Relaxed structures: Fm-3m BaF2(110) on R-3m KHoS2(10-14)

4 cells of BaF2(110) on 3 of KHoS2(10-14), with [1-10] along [20-2-1]; the film is strained by −1.0% and −2.5% in the plane and +1.8% along its normal. The learned potential PET-MAD placed the film on the substrate, for up to three pairs of terminations. DFT then relaxed up to 6 Å on each side of the interface, with the rest of the substrate held and the rest of the film rigid, and the same atoms of each slab alone.

The interface (36 Ba, 72 F, 21 Ho, 21 K and 42 S atoms), relaxed in r2SCAN+rVV10:
192
Lattice="0 8.6145 0 -11.9987 0 0 0 0 51.84" pbc="T T F"
K -11.993 6.004 6.798
K -7.993 6.004 6.798
K -3.994 6.004 6.798
S -9.996 8.479 6.794
S -5.997 8.479 6.794
S -1.997 8.479 6.794
S -9.997 3.525 7.148
S -5.998 3.525 7.148
S -1.998 3.525 7.148
Ho -7.999 1.606 7.182
Ho -3.999 1.606 7.182
Ho 0 1.606 7.182
S -7.998 1.724 9.829
S -3.999 1.724 9.829
S 0.001 1.724 9.829
Ho -9.999 3.644 9.898
Ho -6 3.644 9.898
Ho -2 3.644 9.898
K -9.997 7.886 9.901
K -5.997 7.886 9.901
K -1.998 7.886 9.901
S -7.999 5.494 10.077
S -4 5.494 10.077
S 0 5.494 10.077
S -9.999 3.63 12.678
S -5.999 3.63 12.678
S -2 3.63 12.678
K -7.999 1.187 12.861
K -4 1.187 12.861
K 0 1.187 12.861
Ho -7.999 5.494 12.861
Ho -4 5.494 12.861
Ho 0 5.494 12.861
S -9.999 7.358 13.045
S -5.999 7.358 13.045
S -2 7.358 13.045
S -7.999 5.487 15.602
S -4 5.487 15.602
S 0 5.487 15.602
K -9.999 3.044 15.785
K -5.999 3.044 15.785
K -2 3.044 15.785
Ho -9.999 7.351 15.785
Ho -5.999 7.351 15.785
Ho -2 7.351 15.785
S -7.999 0.601 15.969
S -4 0.601 15.969
S 0 0.601 15.969
S -9.999 7.344 18.526
S -5.999 7.344 18.526
S -2 7.344 18.526
Ho -7.999 0.593 18.709
Ho -4 0.593 18.709
Ho 0 0.593 18.709
K -7.999 4.901 18.709
K -4 4.901 18.709
K 0 4.901 18.709
S -9.999 2.458 18.893
S -5.999 2.458 18.893
S -2 2.458 18.893
S -7.989 0.591 21.446
S -0.008 0.591 21.446
S -3.999 0.591 21.477
Ho -9.998 2.429 21.61
Ho -5.954 2.466 21.646
Ho -2.043 2.466 21.646
K -9.998 6.769 21.607
K -5.946 6.751 21.589
K -2.051 6.751 21.589
S -11.987 4.308 21.765
S -8.009 4.308 21.765
S -3.998 4.284 21.954
S -9.997 2.485 24.394
S -6.021 2.484 24.419
S -1.974 2.484 24.419
Ho -11.925 4.404 24.428
Ho -8.068 4.404 24.429
K -11.905 0.032 24.477
K -8.088 0.032 24.477
S -5.995 6.182 24.559
S -2 6.183 24.56
S -9.997 6.225 24.78
K -3.997 0.021 24.908
Ho -3.997 4.367 24.98
F -11.801 4.275 26.754
F -8.189 4.275 26.754
F -5.256 4.289 27.049
F -2.734 4.289 27.05
F -11.638 0.047 27.293
F -8.351 0.047 27.293
F -5.433 0.007 27.338
F -2.558 0.007 27.338
Ba -6.864 2.125 27.329
Ba -1.126 2.125 27.328
Ba -6.928 6.522 27.361
Ba -1.062 6.522 27.361
Ba -9.994 0.034 29.32
Ba -9.994 4.323 29.277
F -11.51 2.237 29.424
F -8.478 2.237 29.425
Ba -3.994 4.325 29.438
Ba -3.995 0.008 29.491
F -5.489 2.194 29.525
F -2.5 2.194 29.525
F -11.476 6.432 29.464
F -8.512 6.432 29.464
F -5.5 6.446 29.529
F -2.49 6.447 29.529
F -11.452 0.027 31.63
F -8.536 0.027 31.63
F -11.426 4.323 31.593
F -8.562 4.324 31.593
F -5.505 0.018 31.695
F -2.484 0.019 31.695
Ba -7.023 2.18 31.672
Ba -0.967 2.18 31.672
F -5.489 4.328 31.673
F -2.5 4.328 31.673
Ba -7.028 6.476 31.678
Ba -0.962 6.476 31.678
Ba -9.994 0.02 33.877
Ba -3.994 0.02 33.877
F -11.514 2.173 33.877
F -8.474 2.175 33.878
F -5.514 2.173 33.877
F -2.475 2.175 33.878
Ba -9.994 4.327 33.877
Ba -3.994 4.327 33.877
F -11.514 6.48 33.877
F -8.474 6.482 33.878
F -5.514 6.48 33.877
F -2.475 6.482 33.878
F -11.474 0.021 36.092
F -8.514 0.019 36.092
F -5.475 0.021 36.092
F -2.515 0.019 36.092
Ba -6.994 2.174 36.092
Ba -0.995 2.174 36.092
F -11.474 4.328 36.092
F -8.514 4.326 36.092
F -5.475 4.328 36.092
F -2.515 4.326 36.092
Ba -6.994 6.481 36.092
Ba -0.995 6.481 36.092
Ba -9.994 0.02 38.306
Ba -3.994 0.02 38.306
F -11.514 2.173 38.306
F -8.474 2.175 38.306
F -5.514 2.173 38.306
F -2.475 2.175 38.306
Ba -9.994 4.327 38.306
Ba -3.994 4.327 38.306
F -11.514 6.48 38.306
F -8.474 6.482 38.306
F -5.514 6.48 38.306
F -2.475 6.482 38.306
F -11.467 0.018 40.54
F -8.517 0.018 40.539
F -5.468 0.018 40.54
F -2.518 0.018 40.539
Ba -6.994 2.172 40.511
Ba -0.994 2.172 40.511
F -11.467 4.326 40.54
F -8.517 4.325 40.539
F -5.468 4.326 40.54
F -2.518 4.325 40.539
Ba -6.994 6.479 40.511
Ba -0.994 6.479 40.511
F -11.524 2.17 42.74
F -8.461 2.17 42.741
F -5.525 2.17 42.74
F -2.462 2.17 42.741
F -11.524 6.477 42.74
F -8.461 6.477 42.741
F -5.525 6.477 42.74
F -2.462 6.477 42.741
Ba -9.993 0.016 42.805
Ba -3.994 0.016 42.805
Ba -9.993 4.324 42.805
Ba -3.994 4.324 42.805
Ba -6.993 2.167 44.84
Ba -0.994 2.167 44.84
Ba -6.993 6.474 44.84
Ba -0.994 6.474 44.84
F -11.569 0.013 44.918
F -8.415 0.012 44.918
F -5.57 0.013 44.918
F -2.416 0.012 44.918
F -11.569 4.321 44.918
F -8.415 4.319 44.918
F -5.57 4.321 44.918
F -2.416 4.319 44.918

The strained slab of Fm-3m BaF2(110) alone (36 Ba and 72 F atoms), relaxed in r2SCAN+rVV10:
108
Lattice="0 8.6145 0 -11.9987 0 0 0 0 30.72" pbc="T T F"
F -11.557 0.038 6.543
F -8.427 0.037 6.543
F -5.558 0.037 6.544
F -2.428 0.038 6.543
F -11.557 4.345 6.543
F -8.427 4.344 6.543
F -5.558 4.344 6.543
F -2.428 4.345 6.543
Ba -6.993 2.19 6.604
Ba -0.994 2.191 6.604
Ba -6.993 6.498 6.604
Ba -0.993 6.499 6.603
Ba -9.993 0.038 8.653
Ba -3.994 0.039 8.653
F -11.526 2.192 8.712
F -8.459 2.192 8.712
F -5.527 2.192 8.712
F -2.459 2.192 8.712
Ba -9.993 4.346 8.652
Ba -3.994 4.346 8.652
F -11.526 6.499 8.712
F -8.459 6.499 8.712
F -5.527 6.499 8.712
F -2.46 6.499 8.712
F -11.468 0.04 10.919
F -8.517 0.04 10.919
F -5.469 0.04 10.919
F -2.518 0.04 10.919
Ba -6.993 2.195 10.943
Ba -0.994 2.194 10.943
F -11.468 4.347 10.919
F -8.517 4.348 10.919
F -5.468 4.348 10.919
F -2.517 4.348 10.919
Ba -6.993 6.502 10.943
Ba -0.994 6.5 10.943
Ba -9.993 0.042 13.147
Ba -3.994 0.042 13.147
F -11.513 2.195 13.147
F -8.473 2.197 13.147
F -5.514 2.195 13.147
F -2.474 2.197 13.147
Ba -9.993 4.35 13.147
Ba -3.994 4.35 13.147
F -11.513 6.502 13.147
F -8.473 6.504 13.147
F -5.514 6.502 13.147
F -2.474 6.504 13.147
F -11.473 0.043 15.362
F -8.513 0.041 15.361
F -5.474 0.043 15.362
F -2.514 0.041 15.361
Ba -6.993 2.196 15.361
Ba -0.994 2.196 15.361
F -8.513 4.349 15.361
F -2.514 4.349 15.361
F -11.473 4.351 15.362
F -5.474 4.351 15.362
Ba -6.993 6.503 15.361
Ba -0.994 6.503 15.361
Ba -9.993 0.042 17.575
Ba -3.994 0.042 17.575
F -11.513 2.195 17.575
F -8.473 2.197 17.576
F -5.514 2.195 17.575
F -2.474 2.197 17.576
Ba -9.993 4.35 17.575
Ba -3.994 4.35 17.575
F -11.513 6.502 17.575
F -8.473 6.504 17.576
F -5.514 6.502 17.575
F -2.474 6.504 17.576
F -11.466 0.041 19.809
F -8.516 0.04 19.808
F -5.467 0.041 19.809
F -2.517 0.04 19.808
Ba -6.993 2.194 19.781
Ba -0.994 2.194 19.781
F -11.466 4.348 19.809
F -8.516 4.347 19.808
F -5.467 4.348 19.809
F -2.517 4.347 19.808
Ba -6.993 6.502 19.781
Ba -0.994 6.502 19.781
F -11.523 2.192 22.009
F -8.46 2.192 22.01
F -5.524 2.192 22.009
F -2.461 2.192 22.01
F -11.523 6.5 22.009
F -8.46 6.5 22.01
F -5.524 6.5 22.009
F -2.461 6.5 22.01
Ba -9.992 0.038 22.075
Ba -3.993 0.038 22.075
Ba -9.992 4.346 22.075
Ba -3.993 4.346 22.075
Ba -6.992 2.189 24.11
Ba -0.993 2.189 24.11
Ba -6.992 6.496 24.11
Ba -0.993 6.496 24.11
F -11.568 0.036 24.187
F -8.415 0.034 24.187
F -5.569 0.036 24.187
F -2.415 0.034 24.187
F -11.568 4.343 24.187
F -8.415 4.342 24.187
F -5.569 4.343 24.187
F -2.415 4.342 24.187
